Relaxed structures: I41/amd Sn(100) on P4/mmm NbIr(101)

3 cells of Sn(100) on 4 of NbIr(101), with [010] along [010]; the film is strained by +0.4% and −2.2% in the plane and +0.9% along its normal. The learned potential PET-MAD placed the film on the substrate, for up to three pairs of terminations. DFT then relaxed up to 6 Å on each side of the interface, with the rest of the substrate held and the rest of the film rigid, and the same atoms of each slab alone.

The interface (Ir24Nb24Sn24), relaxed in r2SCAN+rVV10:
72
Lattice="5.7058 0 0 0 9.5949 0 0 0 36" pbc="T T F"
Nb 0.001 0.374 6.541
Nb 2.853 0.374 6.541
Nb 0.001 5.171 6.541
Nb 2.853 5.171 6.541
Ir 1.431 2.772 6.733
Ir 4.284 2.772 6.733
Ir 1.431 7.569 6.733
Ir 4.284 7.569 6.733
Ir 1.426 0.454 8.762
Ir 4.279 0.454 8.762
Ir 1.426 5.251 8.762
Ir 4.279 5.251 8.762
Nb 2.852 2.817 8.985
Nb 5.705 2.817 8.985
Nb 2.852 7.615 8.985
Nb 5.705 7.615 8.985
Ir 1.426 2.107 11.206
Ir 4.279 2.107 11.206
Nb 0 4.505 11.206
Nb 2.853 4.505 11.206
Ir 1.426 6.904 11.206
Ir 4.279 6.904 11.206
Nb 0 9.303 11.206
Nb 2.853 9.303 11.206
Nb 0 1.404 13.5
Nb 2.853 1.404 13.5
Ir 1.426 3.803 13.5
Ir 4.279 3.803 13.5
Nb 0 6.202 13.5
Nb 2.853 6.202 13.5
Ir 1.426 8.601 13.5
Ir 4.279 8.601 13.5
Ir 1.426 0.697 15.778
Ir 4.279 0.678 15.761
Nb 0.009 3.107 15.831
Nb 2.845 3.107 15.831
Ir 1.427 5.463 15.84
Nb 2.865 7.861 15.764
Nb 5.694 7.861 15.764
Ir 4.279 5.476 15.878
Ir 1.427 7.242 17.943
Nb 0.005 0.047 18.014
Nb 2.848 0.047 18.014
Ir 4.28 2.378 17.975
Ir 1.427 2.39 18.076
Ir 4.28 7.271 18.071
Nb 2.856 4.848 18.191
Nb 5.704 4.848 18.191
Sn 1.427 0.686 20.51
Sn 4.279 2.932 20.503
Sn 1.427 6.885 20.505
Sn 4.28 9.058 20.49
Sn 1.426 3.768 20.566
Sn 4.28 5.957 20.595
Sn 1.429 1.166 23.403
Sn 4.282 2.24 23.42
Sn 1.429 4.383 23.442
Sn 1.429 7.577 23.423
Sn 4.282 8.652 23.403
Sn 4.282 5.435 23.461
Sn 1.427 0.665 26.38
Sn 4.282 2.755 26.383
Sn 1.427 3.864 26.38
Sn 4.282 5.953 26.383
Sn 1.427 7.062 26.38
Sn 4.282 9.151 26.383
Sn 1.425 1.082 29.34
Sn 4.281 2.374 29.343
Sn 1.425 4.28 29.34
Sn 4.281 5.572 29.343
Sn 1.425 7.478 29.34
Sn 4.281 8.771 29.343

The strained slab of I41/amd Sn(100) alone (Sn24), relaxed in r2SCAN+rVV10:
24
Lattice="5.7058 0 0 0 9.5949 0 0 0 22.4" pbc="T T F"
Sn 1.428 1.081 6.769
Sn 4.281 2.472 6.777
Sn 1.428 4.279 6.768
Sn 4.281 5.67 6.778
Sn 1.428 7.478 6.768
Sn 4.281 8.869 6.779
Sn 1.428 0.876 9.667
Sn 4.282 2.67 9.674
Sn 1.428 4.074 9.667
Sn 4.282 5.868 9.674
Sn 1.428 7.273 9.667
Sn 4.282 9.066 9.674
Sn 1.43 0.726 12.676
Sn 4.285 2.815 12.68
Sn 1.43 3.924 12.676
Sn 4.285 6.013 12.68
Sn 1.43 7.122 12.676
Sn 4.285 9.212 12.68
Sn 1.428 1.142 15.637
Sn 4.284 2.434 15.64
Sn 1.428 4.34 15.637
Sn 4.284 5.633 15.64
Sn 1.428 7.539 15.637
Sn 4.284 8.831 15.64
